Relaxed surfaces of SiZn2O4 (I-42d)

Miller indices refer to the conventional cell with roughly a = 7.1 Å, c = 6.3 Å. A slab's termination, or an adsorbate's site, needn't be the most stable one. Unless it was free, the lattice is the bulk crystal's, which may come from another functional.

A (110) slab (24 O, 6 Si and 12 Zn atoms), relaxed in r2SCAN:
42
Lattice="5.9128 0 0 -2.4044 5.4018 0 0 0 28.4001" pbc="T T F"
O 2.312 1.003 6.975
O 1.119 4.085 7.08
Zn 1.357 2.382 7.593
Si 0.519 5.292 7.923
Zn 3.366 4.726 8.771
O 4.219 0.379 8.876
O -0.683 4.874 9.03
O 0.532 2.271 9.475
O 3.035 2.972 9.574
Zn 4.618 1.927 9.993
Si 1.714 2.676 10.508
Zn -0.27 4.992 10.942
O 1.363 4.017 11.378
O 2.033 1.447 11.539
O 4.934 1.485 11.915
O -1.593 4.049 12.071
Zn 2.661 5.016 12.482
Si 4.69 2.721 12.959
Zn 1.695 1.792 13.443
O 0.145 2.924 13.838
O 3.459 2.439 14.002
O 2.257 5.139 14.398
O 1.347 0.223 14.562
Zn 0.493 4.492 14.957
Si 5.892 0.02 15.441
Zn 3.863 2.315 15.918
O -0.391 1.348 16.329
O 3.732 4.186 16.485
O 0.83 4.148 16.861
O 2.565 1.316 17.022
Zn 0.932 2.291 17.458
Si 0.512 5.377 17.892
Zn 3.416 4.628 18.407
O 4.237 0.271 18.826
O -0.67 4.972 18.925
O 0.519 2.173 19.37
O 3.016 3.08 19.524
Zn 4.568 2.026 19.629
Si 1.721 2.591 20.477
Zn 0.155 5.083 20.807
O 2.321 1.384 21.32
O 1.11 3.704 21.425

A (101) slab (48 O, 12 Si and 24 Zn atoms), relaxed in r2SCAN:
84
Lattice="7.0126 0 0 0 9.5219 0 0 0 28.1713" pbc="T T F"
O 5.74 3.696 7.888
O 2.169 8.637 7.899
Zn 1.904 1.165 8.025
Zn 5.219 5.442 8.11
Zn 0.251 8.211 8.116
O 4.971 8.427 8.056
O 1.486 3.453 8.16
O 0.014 1.392 8.279
O 3.51 6.26 8.293
O 6.95 6.314 8.44
O 3.655 1.611 8.459
Si 7.004 3.059 8.624
Si 3.506 7.887 8.591
Zn 5.343 0.626 8.798
Zn 2.366 4.844 9.132
Si 3.54 2.061 10.03
Si 0.061 6.577 10.073
O 3.592 3.673 10.223
O 0.221 8.212 10.152
O 3.393 8.165 10.218
O 6.87 3.338 10.256
O 4.868 1.33 10.632
O 2.135 1.44 10.621
O 1.399 5.823 10.589
O 5.662 6.098 10.735
Zn 5.296 4.175 11.031
Zn 1.789 9.05 10.975
Zn 4.585 7.488 11.637
Zn 1.073 2.737 11.658
Zn 5.333 1.048 12.478
Zn 1.86 5.791 12.489
O 5.714 8.667 12.74
O 2.185 3.895 12.796
O 4.887 4.069 12.928
O 1.397 8.857 12.882
O 6.952 1.964 13.06
O 3.463 6.73 13.086
O 0.18 6.518 13.228
O 3.654 1.74 13.254
Si 3.545 3.347 13.525
Si 0.058 8.128 13.486
Zn 2.451 0.451 14.101
Zn 5.957 5.24 14.071
Si 0.038 2.344 14.646
Si 3.565 7.084 14.685
O 0.148 3.95 14.917
O 3.686 8.694 14.944
O 3.446 3.727 15.112
O 6.969 8.482 15.086
O 1.381 1.621 15.243
O 4.904 6.355 15.289
O 5.692 1.796 15.375
O 2.208 6.545 15.431
Zn 1.827 4.643 15.693
Zn 5.366 9.421 15.682
Zn 4.58 2.953 16.513
Zn 1.079 7.724 16.534
Zn 1.79 1.515 17.14
Zn 5.296 6.163 17.196
O 2.156 9.114 17.436
O 1.362 4.36 17.539
O 5.641 4.25 17.551
O 4.905 9.389 17.583
O 0.085 2.017 17.948
O 3.363 2.352 17.915
O 3.728 7 18.019
O 6.899 7.047 17.954
Si 0.034 3.629 18.142
Si 3.567 8.636 18.098
Zn 5.873 0.846 19.04
Zn 1.837 5.064 19.373
Si 3.498 2.631 19.547
Si 0 7.325 19.581
O 0.149 4.08 19.712
O 3.444 8.898 19.732
O 3.52 4.298 19.892
O 0.004 8.952 19.879
O 4.992 2.237 20.012
Zn 1.712 0.248 20.061
Zn 5.41 4.526 20.146
O 1.464 6.785 20.116
Zn 3.757 7.001 20.056
O 2.233 1.994 20.284
O 5.676 6.576 20.272
